Relaxed surfaces of Sc2Si2O7 (C2/m)

Miller indices refer to the conventional cell with roughly a = 6.5 Å, b = 8.5 Å, c = 4.7 Å, beta = 102.8°. A slab's termination, or an adsorbate's site, needn't be the most stable one. Unless it was free, the lattice is the bulk crystal's, which may come from another functional.

A (110) slab (21 O, 6 Sc and 6 Si atoms), relaxed in r2SCAN+rVV10:
33
Lattice="4.6783 0 0 0.7158 5.292 0 0 0 29.0668" pbc="T T F"
O 2.212 1.812 7.37
O 4.57 4.799 7.614
Sc 0.787 3.047 8.033
Si 3.104 0.788 8.258
O 4.219 1.772 9.019
O 2.137 0.246 9.462
O 1.426 3.347 9.9
Si 2.318 4.526 10.596
Sc 4.699 2.086 11.035
O 3.581 3.856 11.374
O 0.683 0.18 11.558
O 3.3 1.341 12.517
O 1.147 2.991 12.538
Sc 4.678 4.694 12.966
Si 2.365 2.347 13.394
O 3.298 3.469 14.12
O 1.623 1.488 14.533
O 0.665 4.8 14.947
Si 0.882 0.63 15.673
Sc 3.963 3.574 16.101
O 4.625 1.636 16.55
O 2.815 5.277 16.529
O 2.564 2.797 17.509
O 5.06 4.413 17.693
Sc 3.226 0.89 18.032
Si 1.644 3.742 18.47
O 2.536 4.922 19.167
O 1.11 2.731 19.604
O 3.706 1.204 20.048
Si 4.821 2.188 20.809
Sc 3.176 5.221 21.034
O 4.07 3.469 21.453
O 1.035 1.165 21.696

A (111) slab (28 O, 8 Sc and 8 Si atoms), relaxed in r2SCAN+rVV10:
44
Lattice="5.3402 0 0 0.7517 7.519 0 0 0 26.7014" pbc="T T F"
O 3.885 1.11 7.649
O 3.06 4.527 7.874
Sc 4.478 3.222 8.223
O 1.715 6.818 8.357
Si 5.026 0.351 8.562
O 0.507 4.498 8.611
Si 1.935 5.175 8.812
O 0.587 1.682 8.896
Sc 2.41 0.975 9.254
O 4.786 7.18 9.651
O 3.45 2.62 9.909
O 2.404 5.194 10.403
O 1.94 0.358 11.168
Sc 4.087 6.181 11.275
Si 4.058 2.873 11.403
O 4.957 4.232 11.478
O 4.988 1.608 11.718
Si 0.664 0.446 12.189
O 5.893 6.576 12.229
Sc 1.485 4.663 12.298
O 2.845 2.999 12.468
O 2.995 5.923 13.015
O 1.091 0.915 13.687
O 1.241 3.838 14.234
Sc 2.601 2.175 14.403
O 3.533 0.262 14.473
Si 3.422 6.392 14.513
O 4.438 5.23 14.984
O 4.469 2.606 15.223
Si 5.368 3.965 15.299
Sc 5.34 0.656 15.426
O 2.146 6.48 15.533
O 1.682 1.644 16.298
O 0.636 4.217 16.793
O 5.392 7.177 17.05
Sc 1.677 5.863 17.447
O 3.499 5.156 17.806
Si 2.151 1.663 17.889
O 3.579 2.34 18.091
Si 4.4 6.486 18.139
O 2.371 0.019 18.344
Sc 4.948 3.615 18.479
O 1.026 2.311 18.827
O 5.541 5.728 19.052

A (132) slab (49 O, 14 Sc and 14 Si atoms), relaxed in r2SCAN+rVV10:
77
Lattice="7.5565 0 0 3.1546 10.158 0 0 0 27.4692" pbc="T T F"
O 9.319 7.729 8.329
O 6.46 0.233 8.415
O 1.06 2.374 8.464
O 7.126 9.792 8.61
Sc 2.991 1.499 8.753
Si 8.632 9.115 8.808
O 1.425 0.015 9.026
Si 7.734 1.06 8.99
O 6.093 7.05 9.084
O 4.307 2.871 9.163
Sc 5.65 8.72 9.874
Sc 2.128 6.773 10.096
O 7.977 5.46 10.213
O 7.177 1.756 10.35
Si 6.496 6.115 10.324
Si 4.23 3.858 10.444
O 2.803 4.668 10.447
O 5.453 4.915 10.45
O 8.413 8.555 10.359
Sc 8.526 3.457 10.497
O 2.422 1.953 10.745
O 3.775 8.035 10.729
O 6.424 7.114 11.67
O 4.324 0.403 11.902
O 4.583 3.064 11.857
O 5.055 9.885 11.869
Si 2.855 1.075 12.031
Sc 6.102 1.589 12.023
Si 3.73 8.906 12.106
O 9.44 7.036 12.327
Sc 8.131 8.603 12.299
O 7.639 3.084 12.41
O 9.945 9.774 12.374
O 2.692 1.874 13.424
O 4.153 8.091 13.442
O 3.726 5.428 13.506
Si 2.274 6.162 13.644
Sc 5.588 6.595 13.601
O 8.695 5.031 13.735
Si 7.56 3.9 13.825
Sc 4.246 3.467 13.868
O 5.681 1.971 14.027
O 6.108 4.634 13.963
O 7.142 8.187 14.045
O 7.445 0.287 15.096
O 7.95 3.026 15.142
O 2.195 6.978 15.059
Sc 1.702 1.459 15.17
Si 6.103 1.156 15.363
Sc 3.731 8.473 15.446
Si 6.978 8.987 15.438
O 4.778 0.177 15.6
O 5.251 6.998 15.612
O 5.51 9.659 15.567
O 3.409 2.948 15.8
O 6.059 2.026 16.74
O 7.411 8.108 16.724
O 4.381 5.147 17.02
O 7.03 5.394 17.022
Si 5.603 6.204 17.025
Sc 8.864 6.605 16.972
O 1.421 1.507 17.111
Si 3.337 3.946 17.145
O 2.657 8.306 17.12
O 1.856 4.602 17.257
Sc 7.705 3.289 17.373
Sc 4.183 1.342 17.596
O 5.527 7.191 18.306
O 3.74 3.012 18.385
O 8.408 10.047 18.443
Si 9.656 9.001 18.48
Si 1.202 0.947 18.661
Sc 6.842 8.563 18.716
O 2.708 0.27 18.859
O 8.773 7.688 19.006
O 8.071 2.333 19.14
O 3.373 9.829 19.054

A (31-2) slab (42 O, 12 Sc and 12 Si atoms), relaxed in r2SCAN+rVV10 with the first 24 atoms held:
66
Lattice="6.6111 0 0 0.4365 11.0622 0 0 0 25.0099" pbc="T T F"
O 1.265 9.687 10.683
O 6.4 3.197 10.888
Sc 6.102 5.245 11.114
O 1.54 5.679 11.199
O 4.684 1.214 11.432
Si 2.787 4.654 11.398
O 4.643 8.837 11.645
Si 6.061 1.957 11.892
O 4.165 5.397 11.859
O 0.698 0.932 12.092
Sc 2.746 1.366 12.177
O 2.449 3.414 12.402
O 1.409 7.987 12.608
Sc 1.111 10.034 12.833
O 3.16 10.468 12.918
Si 4.407 9.444 13.117
O 6.304 6.003 13.151
O 5.826 2.564 13.365
Si 1.071 6.746 13.612
O 5.785 10.186 13.578
O 2.318 5.721 13.811
Sc 4.367 6.155 13.896
O 4.069 8.203 14.121
O 2.593 1.714 14.327
O 5.297 7.044 7.522
O 3.427 4.867 7.592
Sc 3.332 6.752 7.783
O 1.734 2.886 8.085
O 2.278 9.993 8.299
O 4.455 2.426 8.379
Si 3.182 3.502 8.437
O 1.342 6.944 8.376
Si 6.411 6.504 8.501
Sc 6.553 2.833 8.819
O 6.227 4.974 9.018
O 5.178 9.67 9.218
O 6.564 0.817 9.282
Sc 4.387 0.53 9.409
Si 1.697 10.822 9.491
O 3.565 7.494 9.705
O 3.182 3.947 10.01
O 6.114 7.274 10.074
Si 4.851 8.422 10.111
O 2.495 0.688 10.175
Sc 1.664 7.778 10.437
Sc 2.194 3.622 14.573
O 1.363 10.713 14.834
Si 5.618 2.979 14.899
O 4.355 4.126 14.936
O 0.675 7.453 15
O 0.293 3.906 15.305
Si 2.16 0.578 15.518
Sc 6.082 10.87 15.6
O 3.905 10.583 15.728
O 5.29 1.73 15.792
O 4.242 6.426 15.992
Sc 3.916 8.567 16.191
Si 4.057 4.897 16.508
O 2.515 4.456 16.634
Si 0.676 7.898 16.573
O 6.013 8.975 16.631
O 1.579 1.408 16.711
O 2.124 8.515 16.925
Sc 0.526 4.648 17.227
O 0.43 6.533 17.418
O 5.172 4.356 17.488

A (20-1) slab (56 O, 16 Sc and 16 Si atoms), relaxed in r2SCAN+rVV10 with the first 34 atoms held:
88
Lattice="6.6111 0 0 -2.3674 13.0085 0 0 0 26.5957" pbc="T T F"
O 4.505 1.757 11.64
O 3.321 8.262 11.64
Si 3.257 2.798 11.718
Si 2.074 9.303 11.718
Sc -0.058 2.154 11.836
Sc 3.298 6.175 11.836
Sc -1.241 8.658 11.836
Sc 2.114 12.68 11.836
O 6.53 0.067 12.032
Si -0.017 5.531 11.954
O 5.347 6.572 12.032
Si -1.201 12.035 11.954
O -0.355 4.069 12.595
O 1.361 6.125 12.595
O -1.539 10.573 12.595
O 0.177 12.63 12.595
O 3.022 2.995 13.298
O 1.839 9.499 13.298
O -0.211 1.92 14.001
O 3.5 6.368 14.001
O -1.395 8.425 14.001
O 2.316 12.872 14.001
Si 6.061 0.459 14.642
O -0.486 5.922 14.563
Si 4.878 6.963 14.642
O -1.67 12.426 14.563
Sc -0.509 3.836 14.76
Sc 1.563 6.318 14.76
Sc -1.693 10.34 14.76
Sc 0.379 12.822 14.76
Si 2.787 3.191 14.878
Si 1.603 9.695 14.878
O 1.54 4.232 14.956
O 0.356 10.736 14.956
O 5.109 0.328 7.626
O 1.779 0.218 8.328
O 5.498 4.761 8.303
O 0.589 6.811 8.329
O 4.373 11.067 8.31
O 1.612 4.22 8.436
O 0.444 10.69 8.388
Sc 2.485 11.522 8.56
O 3.7 2.418 8.842
Si 0.354 5.268 8.776
Si -0.839 11.693 8.784
Si 4.881 1.248 8.919
Sc 1.575 2.026 8.941
O 2.517 8.942 8.907
Sc 3.698 4.47 8.962
Sc 0.475 8.654 8.964
O 6.236 1.948 9.589
Si 3.599 8.055 9.613
O 3.368 6.48 9.729
O -1.505 8.541 9.738
O 2.009 13.003 9.878
O 0.353 5.238 10.421
O -0.838 11.669 10.424
O 1.872 2.26 11.037
O 3.593 4.267 11.066
O 0.724 8.64 11.073
O 2.417 10.725 11.071
O 2.444 1.769 15.525
O 4.137 3.853 15.522
O 1.268 8.226 15.53
O 2.988 10.233 15.558
O 5.699 0.825 16.171
O 4.508 7.256 16.175
O 0.484 12.499 16.717
O -0.245 3.952 16.858
O 1.493 6.013 16.867
Si 1.262 4.439 16.982
O -1.376 10.545 17.007
Sc 4.386 3.84 17.632
Sc 1.163 8.024 17.633
O 2.344 3.552 17.688
Sc 3.286 10.467 17.655
Si -0.02 11.245 17.677
Si 5.7 0.801 17.812
Si 4.507 7.226 17.82
O 1.161 10.076 17.754
Sc 2.375 0.971 18.036
O 4.417 1.804 18.208
O 3.249 8.273 18.16
O 0.488 1.427 18.285
O 4.272 5.683 18.266
O -0.637 7.733 18.293
O 3.081 12.276 18.268
O -0.248 12.166 18.97

A (010) slab (21 O, 6 Sc and 6 Si atoms), relaxed in r2SCAN+rVV10:
33
Lattice="4.6783 0 0 1.4316 6.3451 0 0 0 26.6044" pbc="T T F"
O 1.43 1.417 7.618
O 4.679 4.928 7.618
Sc 0 0 7.697
O 3.055 3.173 8.802
Si 2.273 1.773 8.947
Si 3.837 4.573 8.947
O 3.56 0.75 9.148
O 2.55 5.595 9.148
O 1.372 1.73 10.322
O 4.738 4.615 10.322
Sc 0 0 10.731
Sc 0.716 3.173 11.657
O 4.025 1.506 11.972
O 2.085 4.839 11.972
O 2.339 0 13.302
Si 3.085 1.433 13.302
O 1.864 2.498 13.302
O 4.246 3.847 13.302
Si 3.025 4.912 13.302
O 4.025 1.506 14.632
O 2.085 4.839 14.632
Sc 0.716 3.173 14.947
Sc 0 0 15.874
O 1.372 1.73 16.282
O 4.738 4.615 16.282
O 3.56 0.75 17.457
O 2.55 5.595 17.457
Si 2.273 1.773 17.658
Si 3.837 4.573 17.658
O 3.055 3.173 17.802
Sc 0 0 18.907
O 1.43 1.417 18.987
O 4.679 4.928 18.987

A (11-1) slab (42 O, 12 Sc and 12 Si atoms), relaxed in r2SCAN+rVV10 with the first 24 atoms held:
66
Lattice="6.6111 0 0 3.2405 10.1769 0 0 0 26.1124" pbc="T T F"
O 3.022 4.971 11.187
O 4.643 10.06 11.187
O 6.53 1.848 11.834
O 8.151 6.937 11.834
Sc 4.482 1.411 11.901
Sc 6.102 6.499 11.901
Si 1.167 0.951 12.368
O 6.4 4.496 12.38
Si 2.787 6.04 12.368
O 8.02 9.584 12.38
O 2.544 1.806 12.55
O 4.165 6.894 12.55
O 4.684 2.813 13.562
O 6.304 7.901 13.562
O 0.828 0.123 13.732
Si 6.061 3.668 13.744
O 2.449 5.211 13.732
Si 7.682 8.756 13.744
Sc 2.746 3.208 14.212
Sc 4.367 8.296 14.212
O 7.309 2.771 14.279
O 8.929 7.859 14.279
O 5.826 4.736 14.925
O 7.447 9.825 14.925
O 3.777 1.611 7.846
O 5.267 6.92 7.908
Sc 3.322 6.727 8.342
Sc 1.88 1.541 8.392
O 8.72 9.566 8.365
Si 5.015 0.915 8.643
O 3.427 4.837 8.632
O 5.061 9.822 8.627
O 7.94 7.019 8.687
O 6.36 1.909 8.764
Si 6.401 6.722 8.99
O 1.917 3.022 9.805
Si 3.261 3.96 9.971
O 6.218 5.455 9.985
O 3.577 7.967 9.968
Si 4.81 9.025 9.966
O 4.353 0.517 10.138
O 6.135 7.994 10.22
Sc 8.243 8.731 10.246
Sc 6.512 3.403 10.409
O 4.523 3.073 10.464
O 2.705 1.546 15.649
Sc 0.716 1.216 15.703
Sc 2.225 6.065 15.867
O 4.333 6.801 15.893
O 2.875 4.102 15.974
Si 3.968 0.659 16.141
Si 5.658 5.771 16.147
O 6.891 6.829 16.144
O 4.251 9.341 16.128
O 5.311 1.597 16.307
Si 4.068 8.074 17.122
O 0.868 2.71 17.349
O 2.529 7.777 17.425
Si 2.213 3.704 17.469
O 5.408 4.974 17.485
O 7.042 9.959 17.48
Sc 5.349 3.078 17.721
O 1.749 5.23 17.748
Sc 7.147 8.069 17.77
O 5.201 7.876 18.205
O 3.451 3.008 18.267

A (130) slab (28 O, 8 Sc and 8 Si atoms), relaxed in r2SCAN+rVV10:
44
Lattice="4.6783 0 0 2.1474 10.4175 0 0 0 24.6735" pbc="T T F"
O 1.36 5.727 6.968
Sc 5.123 4.306 7.719
O 1.96 3.052 7.79
O 2.871 8.561 7.872
Sc 6.158 7.195 8.257
O 1.86 0.466 8.621
Si 2.384 1.977 8.893
Si 3.655 9.332 9.037
O 4.664 5.619 9.149
O 3.956 1.988 9.196
O 5.004 8.493 9.44
O 2.498 6.9 10.049
O 1.633 2.446 10.351
Si 3.757 5.954 10.448
O 2.782 9.557 10.417
Sc 4.653 1.031 10.857
O 3.072 4.587 10.948
Sc 6.069 8.206 11.265
Si 2.385 3.29 11.576
O 4.695 6.568 11.635
O 5.471 10.094 11.95
O 3.577 2.338 12.087
O 1.101 1.106 12.587
O 1.355 3.768 12.723
O 2.13 7.294 13.039
Si 2.293 0.154 13.098
Sc 5.435 5.655 13.408
O 3.754 9.275 13.725
Sc 4.704 2.413 13.816
Si 3.069 7.908 14.226
O 3.045 0.998 14.322
O 4.044 4.305 14.257
O 4.328 6.961 14.624
O 1.822 5.368 15.234
O 0.723 1.456 15.477
O 2.161 8.243 15.525
Si 3.17 4.53 15.637
Si 2.294 1.468 15.781
O 2.818 2.978 16.052
Sc 5.346 6.667 16.416
O 3.955 5.301 16.801
O 2.718 0.392 16.883
Sc 6.381 9.556 16.954
O 5.465 8.135 17.705
